Relaxed structures from a DFT study of a vacancy of Pb paired with a vacancy of O at the head-to-tail 90° domain wall on (101) in tetragonal PbTiO3

They can include metastable forms and reference structures, such as a clean host or a free molecule. Learned potentials proposed many of the starting structures, and made any amorphous part.

The defect with the wall at one place (O155Pb51Ti52), relaxed in r2SCAN+rVV10:
258
Lattice="5.7218 7.7498 0 -5.7218 7.7498 0 3.3436 -0.0001 37.0891" pbc="T T T"
O -4.215 5.813 0.403
O 1.507 5.814 0.404
O -4.215 9.688 0.403
O 1.507 9.688 0.404
O -1.347 1.939 0.463
O -1.348 5.813 0.463
O -1.348 9.688 0.463
O -1.347 13.562 0.463
O 0.114 3.876 1.831
O 0.112 7.751 1.831
O 5.835 7.751 1.83
O 0.114 11.625 1.831
Ti -0.089 1.938 2.062
Ti -0.089 5.813 2.063
Ti -0.09 9.688 2.063
Ti -0.089 13.563 2.062
Pb 2.664 3.877 2.177
Pb -3.058 7.751 2.176
Pb 2.663 7.751 2.178
Pb 2.664 11.624 2.177
O 1.464 1.937 3.255
O -1.395 5.812 3.278
O 1.462 5.815 3.257
O 4.328 5.813 3.278
O -1.395 9.689 3.278
O 1.462 9.686 3.257
O 4.328 9.688 3.278
O 1.464 13.564 3.255
O 2.786 3.876 4.675
O -2.933 7.751 4.678
O 2.789 7.751 4.679
O 2.786 11.625 4.675
Ti -3.194 5.813 4.918
Ti 2.527 5.814 4.921
Ti -3.194 9.689 4.917
Ti 2.527 9.688 4.921
Pb -0.459 3.874 5.02
Pb -0.457 7.751 5.021
Pb 5.263 7.751 5.02
Pb -0.459 11.627 5.02
O 1.23 1.939 6.115
O -1.627 5.81 6.115
O 1.23 5.815 6.12
O 4.095 5.809 6.116
O -1.627 9.691 6.115
O 1.23 9.686 6.12
O 4.095 9.692 6.116
O 1.23 13.563 6.115
O -0.308 3.877 7.545
O -0.314 7.751 7.535
O 5.409 7.751 7.534
O -0.308 11.624 7.545
Ti -0.582 1.938 7.783
Ti -0.583 5.813 7.78
Ti -0.583 9.688 7.78
Ti -0.582 13.563 7.783
Pb 2.156 3.873 7.871
Pb -3.57 7.751 7.864
Pb 2.153 7.75 7.878
Pb 2.156 11.628 7.871
O 1.006 1.931 8.955
O -1.878 5.812 8.981
O 1.002 5.826 8.965
O 3.848 5.819 8.986
O -1.878 9.689 8.981
O 1.002 9.675 8.965
O 3.848 9.683 8.986
O 1.005 13.57 8.955
O 2.309 3.878 10.374
O -3.405 7.75 10.398
O 2.327 7.751 10.428
O 2.309 11.623 10.374
Ti 2.074 1.937 10.614
Ti 2.062 5.801 10.619
Ti 2.062 9.7 10.62
Ti 2.074 13.564 10.614
Pb -0.947 7.75 10.742
Pb -0.932 3.874 10.767
Pb 4.788 7.75 10.75
Pb -0.932 11.626 10.767
O 0.769 1.973 11.817
O -2.1 5.785 11.829
O 0.766 5.805 11.836
O 3.628 5.777 11.828
O -2.1 9.716 11.829
O 0.766 9.696 11.835
O 3.628 9.724 11.828
O 0.769 13.528 11.817
O -0.818 7.75 13.173
O 4.881 7.75 13.209
O -0.786 3.893 13.309
O -0.786 11.608 13.308
Pb 1.686 7.75 13.393
Pb 1.68 3.746 13.491
Ti -1.02 5.826 13.541
Ti 4.638 5.837 13.55
Ti -1.02 9.675 13.541
Ti 4.638 9.664 13.55
Pb 1.68 11.754 13.491
Pb -4.031 7.75 13.575
O 0.491 1.919 14.624
O 0.492 13.582 14.624
O -2.385 5.84 14.673
O 3.274 5.932 14.709
O 0.546 6.008 14.734
O 0.545 9.494 14.733
O 3.273 9.568 14.709
O -2.385 9.661 14.672
O 1.831 3.827 16.042
O -3.877 7.75 16.045
O 1.831 11.674 16.042
Ti 1.857 5.595 16.278
Ti 1.858 9.906 16.279
Ti 1.874 1.871 16.368
Ti 1.874 13.63 16.368
Pb -0.995 7.751 16.52
Pb -0.965 3.832 16.551
Pb 4.724 7.75 16.586
Pb -0.965 11.669 16.551
O 3.269 5.853 17.39
O 3.269 9.648 17.39
O 0.422 1.947 17.502
O -2.443 5.834 17.484
O 0.446 5.859 17.478
O 0.446 9.643 17.478
O -2.443 9.667 17.484
O 0.422 13.554 17.502
O -0.896 3.883 18.876
O -0.919 7.751 18.945
O 4.918 7.751 18.936
O -0.896 11.618 18.876
Ti -0.612 5.83 19.227
Ti -0.612 9.671 19.227
Ti 5.011 5.859 19.271
Ti 5.011 9.642 19.271
Pb 2.311 3.9 19.391
Pb -3.418 7.75 19.389
Pb 2.311 11.601 19.391
O 0.652 1.939 20.389
O 3.568 5.712 20.45
O -2.196 5.801 20.387
O 0.646 5.76 20.427
O -2.196 9.7 20.387
O 0.646 9.742 20.427
O 3.568 9.79 20.45
O 0.652 13.562 20.39
O 2.17 3.857 21.821
O -3.521 7.751 21.805
O 2.17 11.645 21.821
O 2.198 7.751 21.936
Ti 2.461 5.867 22.036
Ti 2.461 9.634 22.036
Ti 2.459 1.95 22.081
Ti 2.459 13.551 22.081
Pb -0.289 3.873 22.186
Pb -0.247 7.75 22.159
Pb 5.43 7.75 22.216
Pb -0.289 11.628 22.186
O 0.885 1.917 23.265
O -1.97 5.805 23.274
O 0.865 5.789 23.252
O 3.732 5.815 23.271
O -1.97 9.696 23.273
O 0.865 9.712 23.252
O 3.732 9.686 23.271
O 0.885 13.584 23.265
O -0.439 3.866 24.695
O -0.432 7.75 24.673
O 5.275 7.75 24.688
O -0.439 11.635 24.695
Ti -0.168 5.813 24.913
Ti 5.551 5.812 24.936
Ti -0.168 9.688 24.913
Ti 5.551 9.689 24.936
Pb 2.811 3.894 25.025
Pb -2.904 7.75 25.037
Pb 2.806 7.75 25.014
Pb 2.811 11.607 25.025
O 1.123 1.935 26.133
O -1.75 5.816 26.112
O 1.123 5.813 26.118
O 3.972 5.816 26.12
O -1.75 9.685 26.112
O 1.123 9.688 26.118
O 3.972 9.685 26.119
O 1.123 13.566 26.133
O 2.652 3.877 27.54
O -3.07 7.75 27.543
O 2.648 7.75 27.549
O 2.651 11.624 27.54
Ti 2.92 1.941 27.772
Ti 2.919 5.816 27.78
Ti 2.919 9.684 27.78
Ti 2.92 13.56 27.772
Pb 0.181 3.879 27.886
Pb 0.179 7.75 27.882
Pb 5.905 7.75 27.891
Pb 0.181 11.622 27.886
O 1.338 1.939 28.971
O -1.512 5.811 28.978
O 1.335 5.811 28.968
O 4.209 5.813 28.984
O -1.512 9.69 28.978
O 1.335 9.69 28.968
O 4.209 9.688 28.984
O 1.338 13.562 28.971
O 0.018 3.876 30.397
O 0.018 7.75 30.392
O 5.742 7.75 30.398
O 0.018 11.625 30.397
Ti 0.284 5.813 30.632
Ti 6.007 5.812 30.632
Ti 0.284 9.687 30.632
Ti 6.007 9.689 30.632
Pb 3.27 3.876 30.735
Pb -2.452 7.75 30.733
Pb 3.271 7.75 30.738
Pb 3.27 11.625 30.735
O 1.58 1.939 31.834
O -1.298 5.814 31.823
O 1.579 5.814 31.833
O 4.425 5.813 31.825
O -1.298 9.687 31.823
O 1.579 9.687 31.833
O 4.425 9.688 31.825
O 1.58 13.562 31.834
O 3.106 3.876 33.25
O -2.617 7.75 33.249
O 3.106 11.625 33.25
O 3.106 7.75 33.251
Ti 3.358 1.938 33.485
Ti 3.36 5.813 33.486
Ti 3.36 9.688 33.486
Ti 3.358 13.563 33.485
Pb 0.631 3.876 33.586
Pb 0.631 7.751 33.587
Pb 6.352 7.75 33.586
Pb 0.631 11.625 33.586
O 1.783 1.938 34.672
O -1.063 5.813 34.691
O 1.783 5.812 34.672
O 4.659 5.813 34.693
O -1.063 9.688 34.691
O 1.783 9.688 34.672
O 4.659 9.688 34.693
O 1.783 13.563 34.672
O 0.454 3.875 36.083
O 0.455 7.75 36.083
O 6.176 7.75 36.084
O 0.454 11.625 36.083
Ti 0.645 5.813 36.339
Ti 6.367 5.813 36.339
Ti 0.645 9.688 36.339
Ti 6.367 9.688 36.339
Pb 3.634 3.876 36.407
Pb -2.087 7.751 36.406
Pb 3.634 7.751 36.407
Pb 3.634 11.626 36.407

The defect with the wall at one place (O155Pb51Ti52), relaxed in r2SCAN+rVV10:
258
Lattice="5.7218 7.7498 0 -5.7218 7.7498 0 2.8701 -0.0001 37.0891" pbc="T T T"
O 1.32 1.938 0.407
O 1.32 5.814 0.408
O 1.32 9.688 0.408
O 1.32 13.563 0.407
O -1.529 5.813 0.462
O 4.193 5.813 0.462
O -1.529 9.688 0.462
O 4.193 9.689 0.462
O -0.062 3.876 1.832
O -0.063 7.751 1.832
O 5.659 7.751 1.831
O -0.061 11.626 1.832
Ti -0.267 1.939 2.064
Ti -0.267 5.814 2.065
Ti -0.267 9.689 2.065
Ti -0.267 13.564 2.064
Pb 2.48 3.878 2.181
Pb -3.241 7.752 2.18
Pb 2.48 7.752 2.181
Pb 2.48 11.626 2.181
O 1.292 1.938 3.257
O -1.569 5.813 3.279
O 1.292 5.816 3.26
O 4.154 5.813 3.279
O -1.569 9.69 3.279
O 1.291 9.687 3.26
O 4.154 9.69 3.279
O 1.292 13.565 3.257
O 2.632 3.877 4.673
O -3.086 7.752 4.675
O 2.636 7.752 4.677
O 2.632 11.626 4.673
Ti -3.34 5.814 4.916
Ti 2.381 5.815 4.92
Ti -3.34 9.69 4.916
Ti 2.381 9.689 4.92
Pb -0.605 3.876 5.019
Pb -0.603 7.752 5.019
Pb 5.118 7.752 5.019
Pb -0.604 11.629 5.019
O 1.088 1.939 6.117
O -1.766 5.811 6.11
O 1.089 5.817 6.122
O 3.956 5.81 6.11
O -1.766 9.693 6.11
O 1.089 9.687 6.122
O 3.956 9.694 6.11
O 1.088 13.564 6.117
O -0.427 3.879 7.535
O -0.434 7.752 7.523
O 5.287 7.752 7.523
O -0.427 11.625 7.535
Ti -0.691 1.939 7.771
Ti -0.691 5.815 7.768
Ti -0.691 9.689 7.768
Ti -0.691 13.565 7.771
Pb 2.05 3.876 7.87
Pb -3.678 7.752 7.867
Pb 2.047 7.752 7.878
Pb 2.05 11.628 7.87
O 0.892 1.931 8.954
O -1.986 5.815 8.968
O 0.89 5.83 8.966
O 3.738 5.816 8.97
O -1.986 9.689 8.967
O 0.89 9.674 8.966
O 3.738 9.688 8.97
O 0.892 13.573 8.954
O 2.223 3.878 10.357
O -3.491 7.752 10.39
O 2.252 7.752 10.416
O 2.222 11.626 10.357
Ti 1.984 1.942 10.606
Ti 1.981 5.803 10.611
Ti 1.981 9.7 10.611
Ti 1.984 13.562 10.606
Pb -1.004 3.881 10.747
Pb -1.025 7.752 10.72
Pb 4.713 7.752 10.743
Pb -1.004 11.623 10.747
O 0.701 1.982 11.821
O -2.169 5.787 11.805
O 3.564 5.764 11.791
O -2.169 9.717 11.804
O 3.564 9.74 11.791
O 0.701 13.522 11.821
O 0.714 5.814 11.851
O 0.714 9.69 11.851
O -0.882 7.752 13.143
O 4.809 7.752 13.193
O -0.834 3.917 13.301
O -0.834 11.586 13.301
Pb 1.606 7.751 13.435
Pb 1.594 3.78 13.541
Ti -1.133 5.838 13.503
Ti 4.546 5.819 13.509
Ti -1.133 9.665 13.503
Ti 4.546 9.685 13.509
Pb 1.594 11.723 13.541
Pb -4.15 7.752 13.588
O 0.408 1.918 14.632
O -2.466 5.839 14.638
O 3.217 5.857 14.641
O 3.216 9.646 14.642
O -2.466 9.664 14.638
O 0.409 13.585 14.632
O 0.43 6.074 14.788
O 0.43 9.429 14.787
O 1.559 3.834 16.091
O -4.108 7.751 16.074
O 1.559 11.668 16.09
Ti 1.369 1.879 16.403
Ti 1.315 5.597 16.419
Ti 1.315 9.905 16.418
Ti 1.369 13.623 16.403
Pb -1.584 3.878 16.539
Pb 4.138 3.873 16.539
Pb -1.589 7.75 16.538
Pb 4.222 7.75 16.534
O 2.826 5.981 17.419
O 2.826 9.521 17.419
O 0 1.918 17.52
O -2.83 5.82 17.495
O -2.83 9.682 17.495
O 0 13.584 17.52
O -0.044 5.732 17.569
O -0.043 9.769 17.568
O 4.16 3.923 18.875
O 4.342 7.75 18.917
O 4.16 11.578 18.875
O -1.504 7.75 18.972
Ti -1.437 5.829 19.243
Ti -1.438 9.67 19.243
Ti 4.17 5.849 19.256
Ti 4.17 9.651 19.256
Pb 1.368 3.864 19.42
Pb 7.064 7.749 19.393
Pb 1.368 11.634 19.42
O 2.782 1.949 20.393
O -0.127 5.685 20.447
O 5.633 5.794 20.363
O 2.808 9.732 20.45
O 5.633 9.706 20.363
O -0.127 9.815 20.446
O 2.782 13.551 20.392
O 2.808 5.767 20.45
O 1.411 3.853 21.811
O 7.131 7.749 21.78
O 1.41 11.646 21.811
O 1.381 7.749 21.918
Ti 1.636 5.869 22.03
Ti 1.636 9.629 22.029
Ti 1.65 1.944 22.079
Pb -1.07 7.749 22.134
Ti 1.65 13.554 22.078
Pb -1.117 3.875 22.17
Pb 4.598 7.749 22.211
Pb -1.117 11.622 22.169
O 0.073 5.778 23.244
O 0.072 9.72 23.243
O 2.959 1.934 23.262
O 2.926 5.828 23.254
O 5.819 5.834 23.256
O 2.926 9.67 23.254
O 5.819 9.665 23.256
O 2.958 13.564 23.262
O 4.495 3.886 24.686
O -1.208 7.749 24.661
O 4.493 7.749 24.673
O 4.494 11.612 24.686
Ti -0.952 5.812 24.908
Ti 4.772 5.809 24.931
Ti -0.952 9.686 24.908
Ti 4.772 9.689 24.931
Pb 2.028 3.896 25.02
Pb -3.686 7.749 25.033
Pb 2.022 7.749 25.008
Pb 2.028 11.602 25.02
O 3.197 1.932 26.101
O 0.344 5.809 26.108
O 3.197 5.818 26.109
O 6.068 5.814 26.123
O 0.344 9.689 26.108
O 3.197 9.68 26.109
O 6.068 9.683 26.123
O 3.196 13.566 26.101
O 1.897 3.876 27.532
O 1.891 7.749 27.546
O 7.617 7.749 27.537
O 1.897 11.622 27.532
Ti 2.169 1.94 27.771
Ti 2.169 5.816 27.779
Ti 2.169 9.682 27.779
Ti 2.169 13.558 27.771
Pb -0.569 3.878 27.883
Pb -0.571 7.749 27.88
Pb 5.155 7.749 27.89
Pb -0.569 11.62 27.883
O 3.465 1.939 28.97
O 0.59 5.808 28.96
O 3.464 5.812 28.977
O 6.316 5.809 28.963
O 0.59 9.69 28.96
O 3.464 9.686 28.977
O 6.316 9.689 28.963
O 3.465 13.559 28.97
O 5.016 3.874 30.396
O -0.705 7.749 30.39
O 5.019 7.749 30.395
O 5.016 11.625 30.396
Ti -0.433 5.812 30.635
Ti 5.291 5.811 30.635
Ti -0.433 9.687 30.635
Ti 5.291 9.688 30.635
Pb 2.553 3.875 30.738
Pb -3.169 7.75 30.735
Pb 2.554 7.75 30.74
Pb 2.553 11.625 30.738
O 3.713 1.935 31.819
O 0.868 5.813 31.829
O 3.714 5.813 31.822
O 6.59 5.811 31.83
O 0.867 9.686 31.829
O 3.714 9.686 31.822
O 6.59 9.688 31.83
O 3.713 13.564 31.819
O 2.416 3.875 33.252
O 2.415 7.75 33.254
O 8.136 7.75 33.251
O 2.416 11.625 33.252
Ti 2.671 1.937 33.491
Ti 2.673 5.812 33.492
Ti 2.673 9.688 33.492
Ti 2.671 13.563 33.491
Pb -0.059 3.876 33.591
Pb -0.059 7.75 33.592
Pb 5.663 7.75 33.591
Pb -0.059 11.625 33.591
O 3.979 1.937 34.69
O 1.103 5.812 34.673
O 3.98 5.812 34.692
O 6.825 5.812 34.673
O 1.103 9.688 34.673
O 3.98 9.688 34.692
O 6.825 9.688 34.673
O 3.979 13.563 34.69
O 5.513 3.875 36.087
O -0.208 7.75 36.087
O 5.513 7.75 36.087
O 5.513 11.625 36.087
Ti -0.022 5.813 36.346
Ti 5.7 5.813 36.346
Ti -0.022 9.688 36.346
Ti 5.7 9.688 36.346
Pb 2.958 3.876 36.412
Pb -2.764 7.751 36.411
Pb 2.958 7.751 36.413
Pb 2.958 11.626 36.412

The defect with the wall at one place (O155Pb51Ti52), relaxed in r2SCAN+rVV10:
258
Lattice="5.7218 7.7498 0 -5.7218 7.7498 0 2.6089 -0.0001 37.0891" pbc="T T T"
O 1.306 1.938 0.407
O 1.306 5.814 0.409
O 1.307 9.688 0.409
O 1.306 13.564 0.407
O -1.543 5.813 0.463
O 4.179 5.813 0.462
O -1.543 9.689 0.463
O 4.179 9.689 0.462
O -0.075 3.876 1.833
O -0.077 7.751 1.833
O 5.646 7.751 1.832
O -0.075 11.626 1.833
Ti -0.28 1.939 2.065
Ti -0.28 5.814 2.066
Ti -0.281 9.689 2.066
Ti -0.28 13.564 2.065
Pb 2.466 3.878 2.181
Pb -3.255 7.751 2.18
Pb 2.466 7.752 2.182
Pb 2.466 11.625 2.181
O 1.28 1.938 3.258
O -1.582 5.813 3.28
O 1.279 5.816 3.26
O 4.141 5.813 3.28
O -1.582 9.69 3.28
O 1.278 9.687 3.26
O 4.141 9.689 3.28
O 1.279 13.565 3.258
O 2.62 3.877 4.674
O -3.098 7.752 4.676
O 2.623 7.752 4.678
O 2.621 11.626 4.674
Ti -3.351 5.814 4.916
Ti 2.37 5.815 4.92
Ti -3.351 9.689 4.916
Ti 2.37 9.689 4.92
Pb -0.616 3.875 5.019
Pb -0.614 7.752 5.02
Pb 5.107 7.752 5.02
Pb -0.616 11.629 5.019
O 1.077 1.939 6.117
O -1.777 5.811 6.111
O 1.077 5.817 6.122
O 3.944 5.81 6.112
O -1.777 9.693 6.111
O 1.077 9.687 6.122
O 3.944 9.693 6.112
O 1.077 13.564 6.117
O -0.435 3.878 7.535
O -0.442 7.752 7.524
O 5.28 7.752 7.524
O -0.435 11.625 7.535
Ti -0.697 1.939 7.772
Ti -0.698 5.814 7.768
Ti -0.698 9.689 7.768
Ti -0.697 13.564 7.772
Pb 2.043 3.875 7.869
Pb -3.683 7.752 7.866
Pb 2.041 7.752 7.876
Pb 2.043 11.628 7.869
O 0.888 1.931 8.952
O -1.991 5.814 8.97
O 0.886 5.829 8.963
O 3.734 5.817 8.975
O -1.991 9.689 8.97
O 0.886 9.675 8.963
O 3.734 9.686 8.974
O 0.888 13.572 8.952
O 2.219 3.879 10.357
O -3.495 7.752 10.389
O 2.246 7.752 10.414
O 2.219 11.624 10.357
Ti 1.983 1.942 10.604
Ti 1.978 5.803 10.608
Ti 1.978 9.7 10.608
Ti 1.983 13.561 10.604
Pb -1.027 7.751 10.722
Pb 4.712 7.751 10.746
Pb -1.006 3.877 10.751
Pb -1.006 11.625 10.751
O 0.697 1.98 11.816
O -2.174 5.785 11.807
O 0.706 5.813 11.843
O 3.557 5.768 11.801
O -2.174 9.718 11.808
O 0.706 9.69 11.843
O 3.557 9.735 11.801
O 0.697 13.523 11.816
O -0.883 7.751 13.146
O 4.816 7.751 13.193
O -0.833 3.909 13.3
O -0.833 11.593 13.3
Pb 1.611 7.751 13.421
Pb 1.598 3.782 13.533
Ti -1.127 5.835 13.505
Ti 4.549 5.822 13.515
Ti -1.128 9.667 13.505
Ti 4.549 9.68 13.515
Pb 1.598 11.72 13.533
Pb -4.13 7.751 13.577
O 0.424 1.91 14.624
O -2.454 5.83 14.645
O -2.454 9.671 14.646
O 0.424 13.592 14.624
O 3.228 5.875 14.662
O 3.228 9.627 14.662
O 0.446 6.057 14.764
O 0.446 9.444 14.764
O 1.593 3.83 16.08
O -4.051 7.751 16.062
O 1.593 11.671 16.079
Ti 1.411 1.874 16.38
Ti 1.349 5.595 16.396
Ti 1.349 9.906 16.396
Ti 1.411 13.627 16.38
Pb -1.555 3.891 16.548
Pb 4.26 7.75 16.534
Pb -1.555 11.609 16.548
Pb -1.531 7.75 16.576
O 2.851 5.977 17.448
O 2.851 9.524 17.448
O 0.047 1.89 17.49
O -0.002 5.72 17.53
O -2.788 5.808 17.502
O -2.787 9.693 17.502
O -0.002 9.781 17.53
O 0.047 13.611 17.49
O 4.132 3.936 18.885
O 4.261 7.75 18.934
O 4.132 11.564 18.885
O -1.577 7.75 18.99
Ti -1.654 5.844 19.283
Ti 3.947 5.847 19.265
Ti -1.654 9.656 19.283
Ti 3.947 9.653 19.265
Pb 1.029 3.858 19.406
Pb 6.77 7.75 19.394
Pb 1.029 11.641 19.406
O 2.653 1.942 20.426
O 5.488 5.804 20.368
O 5.488 9.696 20.368
O 2.654 13.558 20.426
O -0.269 5.661 20.459
O 2.639 5.79 20.461
O 2.638 9.71 20.461
O -0.269 9.839 20.459
O 1.216 3.847 21.82
O 6.92 7.75 21.792
O 1.217 11.652 21.82
O 1.146 7.75 21.91
Ti 1.353 5.867 22.018
Ti 1.353 9.632 22.018
Ti 1.372 1.946 22.085
Ti 1.372 13.553 22.085
Pb 4.298 3.864 22.177
Pb -1.369 7.749 22.153
Pb 4.3 7.749 22.215
Pb 4.298 11.634 22.177
O -0.176 5.777 23.247
O 2.672 5.831 23.244
O -0.176 9.723 23.247
O 2.673 9.668 23.244
O 2.708 1.931 23.267
O 5.569 5.831 23.262
O 5.569 9.668 23.262
O 2.708 13.568 23.267
O 4.226 3.886 24.677
O -1.47 7.749 24.657
O 4.227 7.749 24.665
O 4.225 11.612 24.677
Ti -1.231 5.811 24.908
Ti 4.493 5.809 24.928
Ti -1.231 9.687 24.908
Ti 4.493 9.689 24.928
Pb 1.745 3.899 25.009
Pb 1.741 7.749 24.994
Pb 7.476 7.749 25.025
Pb 1.745 11.599 25.009
O 2.927 1.932 26.101
O 0.07 5.807 26.106
O 2.924 5.819 26.104
O 5.792 5.814 26.12
O 0.07 9.692 26.106
O 2.924 9.68 26.104
O 5.792 9.684 26.12
O 2.927 13.567 26.101
O 1.623 3.876 27.528
O 1.615 7.749 27.541
O 7.342 7.749 27.535
O 1.623 11.622 27.528
Ti 1.895 1.94 27.769
Ti 1.893 5.816 27.774
Ti 1.893 9.682 27.774
Ti 1.895 13.558 27.768
Pb -0.844 3.878 27.882
Pb -0.846 7.749 27.878
Pb 4.88 7.749 27.889
Pb -0.844 11.621 27.882
O 3.189 1.939 28.969
O 0.316 5.809 28.959
O 3.188 5.813 28.973
O 6.042 5.809 28.962
O 0.316 9.69 28.959
O 3.188 9.686 28.973
O 6.042 9.689 28.962
O 3.189 13.559 28.969
O 4.742 3.874 30.395
O -0.979 7.749 30.389
O 4.745 7.749 30.395
O 4.742 11.625 30.395
Ti -0.707 5.812 30.634
Ti 5.018 5.811 30.635
Ti -0.707 9.687 30.634
Ti 5.018 9.688 30.635
Pb 2.28 3.875 30.736
Pb -3.443 7.75 30.734
Pb 2.281 7.75 30.738
Pb 2.28 11.624 30.736
O 3.439 1.936 31.819
O 0.594 5.813 31.828
O 3.44 5.813 31.821
O 6.317 5.811 31.83
O 0.594 9.686 31.828
O 3.44 9.686 31.821
O 6.317 9.688 31.83
O 3.439 13.564 31.819
O 2.142 3.875 33.252
O 2.141 7.75 33.254
O 7.862 7.75 33.252
O 2.142 11.625 33.251
Ti 2.397 1.937 33.491
Ti 2.399 5.813 33.492
Ti 2.399 9.688 33.492
Ti 2.397 13.563 33.491
Pb -0.332 3.876 33.592
Pb -0.332 7.75 33.592
Pb 5.389 7.75 33.591
Pb -0.333 11.625 33.592
O 3.705 1.938 34.691
O 0.829 5.812 34.674
O 3.706 5.813 34.692
O 6.55 5.812 34.674
O 0.828 9.688 34.674
O 3.706 9.688 34.692
O 6.55 9.688 34.674
O 3.705 13.563 34.691
O 5.238 3.876 36.088
O -0.483 7.751 36.087
O 5.239 7.751 36.088
O 5.238 11.626 36.088
Ti -0.297 5.813 36.346
Ti 5.425 5.813 36.346
Ti -0.297 9.688 36.346
Ti 5.425 9.688 36.346
Pb 2.683 3.876 36.412
Pb -3.039 7.751 36.411
Pb 2.682 7.751 36.413
Pb 2.683 11.626 36.412
